Relaxed structures from a DFT study of these cases:
- a Si dangling bond (backed by two Si and one O) with B in place of the Si near the interface of Al2O3 on Si(001)
- a Si dangling bond (backed by two Si and one O) near the interface of Al2O3 on Si(001)

They can include metastable forms and reference structures, such as a clean host or a free molecule. Learned potentials proposed many of the starting structures, and made any amorphous part.

A periodic cell (Al54BH3O93Si103, charge -1, net moment 1 μB), relaxed in HSE06:
254
Lattice="10.8885 0 0 0 10.8885 0 0.0498 0.3116 31.9149" pbc="T T T"
O 4.043 7.1 0.087
Si 8.388 2.569 0.535
Si 0.249 5.331 0.526
Si 5.079 5.901 0.535
Si 6.029 10.417 0.499
Si 10.755 0.503 0.693
Si 3.064 8.268 0.692
Si 7.757 8.769 0.663
B 2.258 3.494 0.836
Si 6.861 1.35 1.825
Si 1.503 1.82 1.77
Si 3.908 4.244 1.755
Si 1.413 6.976 1.802
Si 6.781 6.983 1.846
Si 9.592 4.154 1.858
Si 9.52 9.742 1.886
Si 4.308 9.715 1.984
Si 5.433 2.876 3.029
Si 2.816 0.289 3.097
Si 8.216 5.606 3.126
Si 2.736 5.633 3.248
Si 0.043 8.337 3.151
Si 8.204 0.161 3.337
Si 0.024 2.856 3.296
Si 5.531 8.299 3.366
Si 4.15 1.569 4.54
Si 6.811 4.234 4.457
Si 9.563 6.977 4.534
Si 1.429 9.759 4.463
Si 1.383 4.272 4.602
Si 4.094 6.972 4.638
Si 9.556 1.532 4.664
Si 6.879 9.667 4.689
Si 0.072 0.153 5.925
Si 5.481 0.193 5.946
Si 2.773 2.902 5.926
Si 8.158 2.924 5.923
Si 0.029 5.637 5.939
Si 5.494 5.586 5.906
Si 2.744 8.394 5.911
Si 8.25 8.304 5.985
Si 1.417 1.525 7.294
Si 6.842 1.55 7.317
Si 4.138 4.251 7.286
Si 9.546 4.269 7.29
Si 6.85 6.941 7.301
Si 1.402 7.013 7.288
Si 4.111 9.713 7.301
Si 9.616 9.692 7.307
Si 8.239 0.174 8.648
Si 0.029 2.887 8.64
Si 2.784 5.63 8.631
Si 5.486 8.332 8.644
Si 2.758 0.167 8.677
Si 5.478 2.91 8.67
Si 8.212 5.612 8.682
Si 0.062 8.351 8.681
Si 4.125 1.533 10.01
Si 1.408 4.259 9.982
Si 6.854 4.251 10.039
Si 4.143 6.966 10.032
Si 9.575 7.002 10.02
Si 6.875 9.69 10.001
Si 9.577 1.529 10.052
Si 1.404 9.699 10.065
Si 5.531 0.198 11.335
Si 0.056 5.633 11.337
Si 0.037 0.163 11.445
Si 2.749 2.876 11.353
Si 8.184 2.877 11.41
Si 5.542 5.635 11.412
Si 2.773 8.317 11.393
Si 8.22 8.342 11.407
Si 4.172 4.197 12.669
Si 9.552 4.308 12.678
Si 4.197 9.707 12.651
Si 1.413 1.542 12.783
Si 6.838 1.503 12.812
Si 1.395 6.95 12.753
Si 6.914 6.985 12.828
Si 9.532 9.701 12.824
Si 10.848 2.957 14.034
Si 2.833 5.536 13.986
Si 2.874 11.02 14.04
Si 10.894 8.294 14.139
Si 5.54 8.438 14.084
Si 8.157 0.164 14.249
Si 5.462 2.883 14.152
Si 8.288 5.587 14.201
Si 4.173 6.976 15.246
Si 1.448 4.204 15.338
Si 1.467 9.685 15.339
Si 9.509 1.665 15.499
Si 6.858 4.204 15.526
Si 4.111 1.497 15.555
Si 9.613 6.959 15.656
Si 6.778 9.704 15.7
Si 0.481 0.614 16.378
Si 2.156 2.302 16.558
Si 5.718 5.912 16.636
Si 2.697 8.143 16.6
Si 0.532 5.819 16.735
Si 7.979 2.726 17.048
Si 7.992 8.119 17.003
Si 5.609 0.453 17.096
O 1.579 7.036 17.109
O 6.868 6.933 17.256
O 6.984 1.39 17.509
H 0.168 0.322 17.807
H 4.951 5.359 17.768
O 3.604 8.696 17.801
O 2.149 2.372 18.22
O 0.463 5.059 18.18
O 8.54 8.764 18.368
O 8.334 3.329 18.477
O 5.206 0.394 18.732
Al 1.606 0.86 19.284
Al 1.009 3.636 19.267
O 1.48 10.041 19.292
Al 7.034 0.873 19.426
Al 3.739 8.245 19.461
O 8.788 0.582 19.613
O 0.337 2.041 19.708
O 2.441 4.655 19.678
O 5.43 7.575 19.658
O 5.34 4.71 19.846
Al 1.139 6.049 19.764
O 7.916 5.563 19.894
Al 8.653 9.591 19.934
O 2.242 7.471 19.993
Al 6.254 6.108 20.11
O 10.688 7.215 20.1
Al 7.705 3.734 20.174
O 6.605 2.297 20.319
O 6.922 10.129 20.295
Al 4.431 0.229 20.426
Al 0.856 8.781 20.366
O 2.884 1.069 20.51
O 0.146 4.713 20.523
Al 3.866 4.416 20.637
Al 9.838 1.546 20.658
Al 9.157 6.55 20.74
O 4.286 9.415 20.67
O 10.167 9.611 20.819
Al 6.017 8.719 20.966
O 8.101 8.055 21.088
O 9.1 3.077 21.198
O 4.126 3.007 21.672
O 6.144 6.56 21.844
O 5.276 0.716 21.907
Al 2.717 1.96 22.046
O 10.599 0.882 22.076
Al 5.864 2.492 22.098
O 6.96 4.026 22.081
O 3.43 5.491 22.061
O 1.37 9.18 22.134
Al 10.53 4.358 22.173
O 1.493 3.237 22.264
O 9.117 5.626 22.277
Al 10.617 9.984 22.539
O 6.212 9.118 22.726
Al 4.694 6.433 22.808
O 7.398 1.643 22.922
Al 8.212 8.389 22.892
Al 6.69 10.909 22.902
Al 8.354 3.1 23
Al 2.202 4.651 23.037
Al 7.246 5.534 23.144
O 0.745 5.603 23.074
O 10.002 8.263 23.205
O 8.359 10.168 23.232
O 2.083 0.957 23.326
O 3.995 7.928 23.269
Al 2.438 8.725 23.416
O 10.099 3.104 23.491
Al 0.344 1.672 23.625
O 5.357 2.741 24
O 5.507 5.526 24.039
Al 10.913 6.959 23.989
O 7.651 7.126 23.991
Al 4.985 9.175 24.264
O 10.695 10.795 24.272
O 7.997 4.322 24.352
O 2.997 4.039 24.454
O 5.791 10.805 24.501
O 1.483 7.823 24.609
O 3.241 9.802 24.601
Al 4.749 4.18 24.779
Al 9.077 10.461 24.845
Al 2.21 0.41 25.076
Al 5.135 1.407 25.089
O 1.036 1.96 25.383
O 10.275 6.127 25.397
O 3.494 1.518 25.599
Al 8.885 5.069 25.642
Al 7.359 7.667 25.68
O 5.655 8.257 25.654
O 8.514 9.034 25.701
Al 2.311 3.098 25.918
O 8.525 0.596 26.186
Al 1.96 8.346 26.271
O 1.491 10.151 26.433
O 4.495 4.373 26.549
O 1.811 4.874 26.52
O 7.719 6.09 26.477
O 5.88 2.006 26.595
O 9.883 4.267 26.913
O 3.415 7.349 26.861
Al 0.309 5.677 26.99
Al 7.36 1.365 27.215
Al 3.28 5.586 27.206
O 0.744 7.473 27.221
Al 5.13 8.066 27.433
Al 8.217 9.745 27.365
O 2.858 2.772 27.639
Al 4.711 2.842 27.707
O 7.229 8.278 27.659
Al 0.453 10.862 27.72
O 9.95 9.735 27.922
Al 9.714 2.983 28.055
O 8.002 2.633 28.209
Al 7.589 6.593 28.2
O 7.06 10.872 28.236
O 5.653 6.539 28.318
O 10.64 1.512 28.359
O 4.681 9.411 28.378
Al 10.614 8.147 28.505
O 9.374 6.946 28.626
O 0.557 5.337 28.842
O 4.467 1.344 28.861
Al 2.728 1.608 28.934
O 1.82 10.99 28.924
O 5.607 3.769 28.974
O 3.276 5.232 29.041
Al 5.45 10.731 29.136
O 7.97 5.199 29.289
Al 7.279 3.623 29.534
Al 5.014 5.381 29.459
Al 9.776 5.451 29.649
O 9.99 3.531 29.722
Al 1.791 4.513 29.794
O 0.593 8.627 29.859
O 1.716 2.703 29.968
Al 10.909 2.046 30.176
Al 1.44 9.978 30.355
O 5.75 10.857 30.846
O 0.425 0.433 31.043
O 5.59 5.575 31.048
O 7.556 3.158 31.149
O 10.261 6.051 31.204
H 8.227 8.701 31.197
O 2.653 9.618 31.473
O 1.58 4.652 31.703
O 9.788 1.976 31.865

A periodic cell (Al54BH3O93Si103, charge -2), relaxed in HSE06:
254
Lattice="10.8885 0 0 0 10.8885 0 0.0498 0.3116 31.9149" pbc="T T T"
O 4.037 7.009 0.166
Si 0.208 5.461 0.372
Si 8.434 2.581 0.546
Si 6.036 10.416 0.506
Si 5.099 5.816 0.553
Si 10.813 0.478 0.704
Si 3.071 8.216 0.716
Si 7.761 8.749 0.676
B 3.121 2.538 1.103
Si 6.904 1.333 1.819
Si 3.987 4.141 1.838
Si 9.664 4.183 1.807
Si 1.377 6.981 1.805
Si 1.581 1.636 1.928
Si 6.806 6.933 1.851
Si 9.541 9.726 1.89
Si 4.339 9.665 1.984
Si 5.519 2.814 3.088
Si 8.261 5.565 3.123
Si 2.876 0.142 3.211
Si 2.724 5.61 3.213
Si 0.058 8.329 3.181
Si 8.232 0.14 3.337
Si 0.035 2.844 3.274
Si 5.555 8.245 3.363
Si 6.872 4.198 4.491
Si 9.583 6.947 4.543
Si 1.448 9.683 4.546
Si 4.196 1.518 4.568
Si 1.405 4.238 4.593
Si 4.097 6.924 4.622
Si 9.581 1.52 4.66
Si 6.902 9.632 4.683
Si 0.088 0.138 5.939
Si 2.8 2.868 5.918
Si 0.055 5.6 5.94
Si 5.513 5.554 5.9
Si 5.516 0.148 5.971
Si 8.198 2.886 5.956
Si 2.773 8.321 5.953
Si 8.268 8.276 5.989
Si 1.44 1.505 7.301
Si 6.865 1.519 7.337
Si 4.158 4.22 7.286
Si 9.576 4.244 7.307
Si 6.857 6.918 7.3
Si 1.418 6.961 7.316
Si 4.13 9.676 7.318
Si 9.627 9.673 7.312
Si 2.804 5.588 8.648
Si 2.775 0.142 8.684
Si 8.257 0.146 8.667
Si 0.054 2.864 8.655
Si 5.491 2.882 8.678
Si 8.225 5.59 8.681
Si 0.075 8.327 8.683
Si 5.504 8.303 8.661
Si 4.135 1.512 10.021
Si 1.426 4.232 10.001
Si 6.866 4.23 10.041
Si 4.156 6.939 10.042
Si 9.583 6.983 10.023
Si 6.886 9.667 10.014
Si 9.594 1.508 10.062
Si 1.415 9.678 10.069
Si 5.542 0.177 11.342
Si 0.066 5.616 11.34
Si 2.762 2.851 11.368
Si 8.195 2.859 11.414
Si 5.555 5.612 11.42
Si 2.783 8.297 11.398
Si 8.23 8.321 11.416
Si 0.05 0.142 11.453
Si 4.181 4.18 12.677
Si 9.56 4.294 12.681
Si 4.202 9.691 12.657
Si 1.42 1.524 12.794
Si 6.845 1.488 12.816
Si 1.4 6.936 12.758
Si 6.92 6.969 12.835
Si 9.538 9.687 12.829
Si 10.852 2.943 14.039
Si 2.839 5.523 13.99
Si 2.879 11.004 14.047
Si 10.899 8.282 14.141
Si 5.546 8.425 14.089
Si 5.468 2.868 14.157
Si 8.295 5.574 14.204
Si 8.163 0.152 14.255
Si 1.449 4.197 15.341
Si 4.174 6.967 15.251
Si 1.464 9.677 15.343
Si 9.509 1.659 15.506
Si 6.861 4.196 15.525
Si 4.11 1.49 15.559
Si 9.612 6.955 15.657
Si 6.776 9.699 15.705
Si 0.481 0.608 16.383
Si 2.155 2.299 16.563
Si 5.721 5.904 16.635
Si 2.694 8.138 16.599
Si 0.529 5.816 16.731
Si 7.975 2.725 17.05
Si 7.99 8.116 17.005
Si 5.602 0.452 17.1
O 1.581 7.027 17.115
O 6.87 6.926 17.258
O 6.976 1.391 17.513
H 0.165 0.319 17.811
H 4.957 5.346 17.767
O 3.595 8.704 17.798
O 2.146 2.377 18.225
O 0.445 5.059 18.177
O 8.537 8.766 18.368
O 8.324 3.34 18.476
O 5.19 0.406 18.734
Al 1.596 0.872 19.288
Al 0.998 3.647 19.268
O 1.478 10.051 19.292
Al 7.018 0.886 19.429
Al 3.727 8.26 19.459
O 8.773 0.597 19.613
O 5.421 7.595 19.639
O 0.322 2.052 19.702
O 2.429 4.67 19.67
O 5.323 4.729 19.841
Al 1.126 6.063 19.759
O 7.902 5.582 19.887
Al 8.64 9.603 19.931
O 2.229 7.485 19.991
Al 6.239 6.126 20.099
O 10.675 7.23 20.095
Al 7.693 3.752 20.172
O 6.59 2.316 20.312
O 6.909 10.137 20.283
Al 4.416 0.24 20.428
Al 0.845 8.797 20.367
O 2.871 1.081 20.516
O 0.134 4.728 20.52
Al 3.851 4.434 20.635
Al 9.823 1.563 20.656
Al 9.143 6.569 20.738
O 4.276 9.425 20.671
O 10.156 9.629 20.81
Al 6.009 8.724 20.966
O 8.09 8.074 21.086
O 9.085 3.094 21.191
O 4.113 3.024 21.665
O 6.122 6.597 21.827
O 5.269 0.733 21.899
Al 2.703 1.981 22.049
O 10.587 0.901 22.071
Al 5.851 2.513 22.095
O 6.946 4.051 22.068
O 3.415 5.515 22.052
O 1.353 9.203 22.127
O 1.485 3.265 22.25
Al 10.521 4.379 22.172
O 9.104 5.641 22.269
Al 10.597 10.005 22.536
O 6.204 9.141 22.721
Al 4.675 6.462 22.798
O 7.386 1.666 22.91
Al 8.195 8.414 22.894
Al 6.679 10.932 22.901
Al 8.342 3.124 22.995
Al 2.189 4.676 23.033
O 0.733 5.629 23.066
Al 7.23 5.556 23.141
O 9.986 8.281 23.193
O 8.353 10.195 23.218
O 2.066 0.978 23.324
O 3.974 7.958 23.253
Al 2.417 8.753 23.414
O 10.087 3.124 23.48
Al 0.329 1.688 23.63
O 5.348 2.763 23.988
O 5.492 5.546 24.016
Al 10.894 6.98 23.988
O 7.631 7.146 23.981
O 7.976 4.34 24.343
Al 4.962 9.204 24.258
O 10.681 10.816 24.267
O 2.987 4.06 24.442
O 5.773 10.831 24.491
O 1.461 7.853 24.6
O 3.22 9.828 24.597
Al 4.737 4.203 24.77
Al 9.062 10.493 24.843
Al 2.195 0.439 25.088
Al 5.129 1.436 25.089
O 1.028 1.99 25.372
O 10.241 6.135 25.376
O 3.486 1.546 25.583
Al 8.854 5.079 25.648
O 5.625 8.275 25.63
Al 7.333 7.694 25.676
O 8.49 9.061 25.678
Al 2.301 3.127 25.921
O 8.484 0.632 26.162
Al 1.931 8.384 26.269
O 4.487 4.414 26.529
O 1.789 4.902 26.499
O 7.69 6.115 26.466
O 1.478 10.188 26.451
O 5.877 2.048 26.585
O 3.388 7.389 26.843
O 9.858 4.267 26.895
Al 0.278 5.699 26.969
Al 7.353 1.408 27.224
Al 3.26 5.623 27.182
O 0.691 7.508 27.172
Al 8.187 9.782 27.346
Al 5.109 8.108 27.425
O 2.866 2.804 27.626
O 7.183 8.315 27.613
Al 4.709 2.88 27.703
Al 0.461 10.891 27.781
O 9.917 9.788 27.886
Al 9.706 3.026 28.096
O 7.993 2.66 28.233
Al 7.549 6.632 28.191
O 7.042 10.904 28.226
O 5.629 6.586 28.322
O 10.638 1.551 28.399
O 4.662 9.46 28.358
Al 10.575 8.193 28.462
O 9.304 7.034 28.622
O 0.475 5.425 28.791
O 4.478 1.397 28.871
O 1.864 11.065 28.936
Al 2.739 1.703 28.983
O 5.599 3.813 28.958
O 3.251 5.292 28.988
Al 5.436 10.769 29.141
O 7.944 5.229 29.258
Al 4.977 5.413 29.449
Al 7.26 3.659 29.558
O 9.986 3.594 29.749
Al 9.722 5.537 29.661
O 0.616 8.736 29.746
Al 1.737 4.653 29.786
O 1.709 2.812 29.966
Al 0.048 2.123 30.22
Al 1.507 10.016 30.347
O 5.765 10.836 30.847
O 5.589 5.554 31.032
O 0.499 0.466 31.055
O 7.599 3.161 31.154
O 10.007 6.22 31.233
H 8.241 8.688 31.212
O 2.685 9.524 31.448
O 1.461 5.059 31.451
O 9.866 1.994 31.896
